Relaxed surfaces of WGe2F6O2 (Pc)

Miller indices refer to the conventional cell with roughly a = 4.9 Å, b = 5.2 Å, c = 13.1 Å, beta = 111.0°. A slab's termination, or an adsorbate's site, needn't be the most stable one. Unless it was free, the lattice is the bulk crystal's, which may come from another functional.

A (100) slab (36 F, 12 Ge, 12 O and 6 W atoms), relaxed in r2SCAN+rVV10 with the first 22 atoms held:
66
Lattice="5.2057 0 0 0 13.4125 0 0 0 27.8398" pbc="T T F"
O 2.289 2.426 11.924
O 2.916 9.133 11.924
F 3.676 4.65 12.718
F 1.53 11.356 12.718
W 3.615 2.813 13.028
W 1.591 9.519 13.028
F 4.282 1.053 13.11
F 0.924 7.76 13.11
F 0.201 3.224 13.946
F 5.005 9.931 13.946
O 2.806 2.805 14.536
O 2.4 9.511 14.536
F 1.647 5.338 14.75
F 3.559 12.045 14.75
Ge 1.258 0.098 14.903
Ge 3.948 6.805 14.903
F 4.398 5.112 15.641
F 0.808 11.818 15.641
Ge 0.924 3.986 15.675
Ge 4.282 10.692 15.675
F 4.977 0.905 15.916
F 0.229 7.611 15.916
O 2.315 4.679 7.338
O 2.89 11.386 7.338
F 4.039 6.579 8.031
F 1.167 13.285 8.031
F 4.421 3.23 8.131
F 0.785 9.937 8.131
W 3.577 4.839 8.455
W 1.628 11.546 8.455
F 0.255 5.103 9.465
F 4.951 11.809 9.465
O 2.774 4.77 10.003
O 2.432 11.476 10.003
F 3.481 0.539 10.102
F 1.725 7.245 10.102
Ge 1.226 1.931 10.335
Ge 3.979 8.638 10.335
Ge 1.215 5.755 10.994
Ge 3.991 12.461 10.994
F 0.844 0.347 11.127
F 4.362 7.053 11.127
F 4.95 2.831 11.403
F 0.255 9.538 11.403
O 2.263 0.532 16.544
O 2.943 7.238 16.544
F 3.771 2.782 17.171
F 1.435 9.489 17.171
W 3.61 0.976 17.556
W 1.596 7.682 17.556
F 0.965 5.92 17.78
F 4.241 12.626 17.78
F 0.22 1.328 18.584
F 4.986 8.034 18.584
O 2.81 1.173 19.073
O 2.395 7.879 19.073
F 1.27 3.597 19.296
F 3.935 10.303 19.296
Ge 4.595 4.613 19.367
Ge 0.61 11.319 19.367
Ge 1 1.971 20.23
Ge 4.206 8.677 20.23
F 4.434 3.068 20.519
F 0.771 9.774 20.519
F 0.034 5.662 20.634
F 5.172 12.368 20.634

A (10-1) slab (36 F, 12 Ge, 12 O and 6 W atoms), relaxed in r2SCAN+rVV10 with the first 34 atoms held:
66
Lattice="5.2057 0 0 0 12.3513 0 0 0 30.7103" pbc="T T F"
Ge 4.282 1.975 11.6
W 3.615 6.027 12.045
Ge 3.948 10.428 12.316
F 0.201 6.748 12.746
F 1.647 9.009 12.714
F 4.282 4.421 12.769
F 0.229 11.551 12.96
O 2.806 6.575 13.449
F 1.53 1.386 13.551
F 4.398 9.127 13.626
O 2.916 11.378 13.634
Ge 0.924 8.093 14.072
W 1.591 12.144 14.517
Ge 1.258 4.195 14.788
F 5.005 0.514 15.219
F 3.559 2.775 15.187
F 0.924 10.539 15.242
F 4.977 5.317 15.432
O 2.4 0.342 15.922
F 3.676 7.503 16.024
F 0.808 2.894 16.099
O 2.289 5.144 16.107
Ge 4.282 1.859 16.545
W 3.615 5.91 16.99
Ge 3.948 10.312 17.261
F 4.282 4.305 17.715
F 0.201 6.632 17.692
F 1.647 8.893 17.66
F 0.229 11.435 17.905
O 2.806 6.459 18.395
F 1.53 1.27 18.497
F 4.398 9.011 18.571
O 2.916 11.262 18.579
Ge 0.924 7.977 19.018
Ge 4.028 10.518 7.475
F 0.361 11.575 8.015
F 1.835 8.998 8.167
F 1.649 1.547 8.52
O 3.018 11.554 8.595
F 4.539 9.28 8.913
W 1.676 12.343 9.528
Ge 0.998 8.624 9.704
Ge 1.251 4.34 9.839
F 5.094 0.576 10.225
F 3.586 2.896 10.231
F 1.186 10.542 10.287
F 4.966 5.438 10.453
O 2.487 0.486 10.945
F 3.659 7.614 11.037
F 0.84 3.018 11.1
O 2.289 5.277 11.13
W 1.606 12.036 19.509
Ge 1.463 4.202 19.86
F 3.638 2.661 20.084
F 5.038 0.417 20.164
F 5.109 5.163 20.209
F 0.92 10.443 20.207
O 2.425 0.252 20.885
F 3.647 7.388 20.927
F 0.909 2.765 20.986
O 2.418 5.04 21.131
Ge 4.394 1.849 21.478
W 3.791 5.885 22.044
F 0.307 6.507 22.416
F 4.416 4.179 22.608
O 2.999 6.396 23.431

A (11-2) slab (36 F, 12 Ge, 12 O and 6 W atoms), relaxed in r2SCAN+rVV10 with the first 33 atoms held:
66
Lattice="7.1813 0 0 -3.2079 12.801 0 0 0 28.0229" pbc="T T F"
F 1.495 1.086 11.534
O 3.145 8.738 11.52
F 4.218 11.515 11.985
Ge 1.062 6.458 12.086
F 2.065 3.547 12.196
F -0.352 2.752 12.445
Ge 5.414 4.196 12.507
F 4.648 6.793 12.633
F -1.664 9.226 12.713
F -0.557 11.652 13.018
F -0.187 5.408 13.059
W 1.419 2.236 13.352
O 0.917 7.839 13.418
F 2.017 10.337 13.622
Ge -2.032 10.932 13.735
O 2.976 1.552 13.835
Ge 4.616 0.546 13.873
F 0.41 0.729 13.86
F 2.433 5.599 14.288
O 1.047 3.21 14.709
F 3.333 8.349 14.688
W 1.282 9.004 14.697
F 5.268 2.032 14.993
O -0.263 9.684 14.979
F 0.811 12.46 15.444
Ge 4.836 7.404 15.545
F 5.839 4.493 15.655
F 3.422 3.698 15.904
Ge 2.007 5.141 15.966
F 1.24 7.739 16.092
F 2.109 10.172 16.172
F 3.586 6.353 16.518
F 3.216 12.598 16.477
F 2.666 4.055 7.567
F 4.603 0.446 8.287
F 5.477 2.73 8.861
Ge 1.889 3.61 9.087
Ge 4.947 5.311 9.063
F 2.901 2.031 9.268
F 3.417 4.574 9.941
O 4.402 6.91 9.938
W 4.847 1.31 9.959
F -1.755 9.422 10.177
O 6.414 0.599 10.369
Ge -2.308 12.433 10.448
F 5.92 4.78 10.73
F 0.582 12.746 10.661
F -0.415 7.373 11.225
O 4.584 2.43 11.291
W 4.688 8.098 11.251
W 5.181 3.184 16.84
Ge 0.77 0.978 16.925
O 4.678 8.711 16.941
O -0.427 2.414 17.239
F -1.551 11.298 17.193
F 4.117 1.74 17.344
Ge 1.811 11.617 17.437
O 4.929 4.19 18.172
W -2.218 9.864 18.248
O 3.384 10.679 18.335
F -0.349 9.512 18.405
F 0.416 0.541 18.79
F 2.93 0.559 19.601
F 4.7 8.717 19.666
F -1.669 11.154 19.852
Ge 1.438 0.165 20.436

A (001) slab (24 F, 8 Ge, 8 O and 4 W atoms), relaxed in r2SCAN+rVV10 with the first 14 atoms held:
44
Lattice="4.9469 5.2057 0 -4.9469 5.2057 0 0 0 27.0879" pbc="T T F"
F 1.181 3.676 11.977
F 1.181 8.882 11.977
Ge -0.784 0.924 12.52
Ge -0.784 6.13 12.52
F -2.163 6.853 13.404
F 2.783 6.853 13.404
F -1.255 4.398 13.544
F 3.692 4.398 13.544
Ge -2.595 3.948 14.814
Ge 2.351 3.948 14.814
F 0.328 0.924 14.993
F 0.328 6.13 14.993
O -1.3 2.916 15.794
O -1.3 8.122 15.794
F 1.467 6.246 7.477
Ge -0.007 6.399 8.435
F -2.502 4.508 8.688
F 2.9 4.281 8.792
Ge -0.369 1.465 9.032
O 1.141 2.365 9.602
O 0.937 7.706 9.584
F 0.557 5.018 9.699
F -4.625 5.155 9.983
W -2.951 3.695 10.306
W 2.131 3.659 10.378
O -1.493 2.738 10.48
O -1.463 7.993 10.919
F -2.149 5.365 11.057
F 2.758 5.43 11.077
F -2.065 5.43 15.865
F 2.958 5.454 15.869
W -0.485 1.566 16.601
W -0.389 6.794 16.632
F 0.148 5.076 17.249
O 0.977 7.656 17.163
O 0.864 2.415 17.293
F -4.684 5.039 17.276
F 3.395 6.647 18.08
F -1.468 6.814 18.15
Ge -3.425 4.49 18.874
Ge 1.36 3.031 19.26
F -0.335 3.302 19.639
F -3.808 6.321 19.613
F 0.112 9.065 19.688

A (10-2) slab (36 F, 12 Ge, 12 O and 6 W atoms), relaxed in r2SCAN+rVV10 with the first 22 atoms held:
66
Lattice="5.2057 0 0 0 13.1969 0 0 0 26.7632" pbc="T T F"
F 1.53 4.684 11.999
F 3.676 11.283 11.999
Ge 3.948 1.153 12.093
Ge 1.258 7.752 12.093
F 0.229 2.436 12.269
F 4.977 9.034 12.269
O 2.916 2.528 12.959
F 3.559 6.586 12.994
O 2.289 9.126 12.959
F 1.647 13.184 12.994
W 1.591 3.569 13.491
W 3.615 10.168 13.491
F 4.398 0.438 13.795
F 0.808 7.037 13.795
F 5.005 4.501 13.871
F 0.201 11.099 13.871
O 2.4 4.605 14.588
Ge 4.282 6.245 14.597
O 2.806 11.203 14.588
Ge 0.924 12.843 14.597
F 0.924 2.353 14.765
F 4.282 8.951 14.765
F 1.544 2.958 7.351
F 3.662 9.557 7.351
Ge 1.2 6.054 7.469
Ge 4.005 12.652 7.469
F 0.272 0.715 7.651
F 4.934 7.314 7.651
O 2.944 0.822 8.295
O 2.261 7.421 8.295
F 3.574 4.873 8.359
F 1.632 11.471 8.359
W 1.628 1.867 8.849
W 3.578 8.466 8.849
F 0.822 5.345 9.162
F 4.384 11.944 9.162
F 5.047 2.791 9.252
F 0.158 9.389 9.252
O 2.456 2.908 9.932
O 2.75 9.507 9.932
Ge 4.257 4.51 9.972
Ge 0.948 11.108 9.972
F 0.981 0.654 10.134
F 4.225 7.252 10.134
F 1.526 6.407 16.621
F 3.679 13.005 16.621
Ge 3.929 2.921 16.747
Ge 1.277 9.52 16.747
F 0.229 4.185 16.911
F 4.977 10.784 16.911
F 1.68 1.753 17.611
F 3.526 8.352 17.611
O 2.912 4.286 17.659
O 2.294 10.884 17.659
W 1.57 5.328 18.144
W 3.636 11.926 18.144
F 4.418 2.181 18.416
F 4.955 6.279 18.437
F 0.788 8.78 18.416
F 0.251 12.877 18.437
Ge 0.961 1.35 19.197
O 2.341 6.423 19.212
Ge 4.245 7.948 19.197
O 2.865 13.022 19.212
F 0.849 4.176 19.43
F 4.357 10.774 19.43
